Relaxed surfaces of CaRuSb (P4/nmm)

Miller indices refer to the conventional cell with roughly a = 4.3 Å, c = 7.2 Å. A slab's termination, or an adsorbate's site, needn't be the most stable one. Unless it was free, the lattice is the bulk crystal's, which may come from another functional.

A (001) slab (4 Ca, 4 Ru and 4 Sb atoms), relaxed in r2SCAN:
12
Lattice="4.4614 0 0 0 4.4614 0 0 0 26.1812" pbc="T T F"
Ca 3.346 3.346 7.594
Sb 1.115 1.115 8.184
Ru 3.346 1.115 9.628
Ru 1.115 3.346 9.628
Sb 3.346 3.346 11.074
Ca 1.115 1.115 11.757
Ca 3.346 3.346 14.425
Sb 1.115 1.115 15.107
Ru 3.346 1.115 16.554
Ru 1.115 3.346 16.554
Sb 3.346 3.346 17.997
Ca 1.115 1.115 18.587
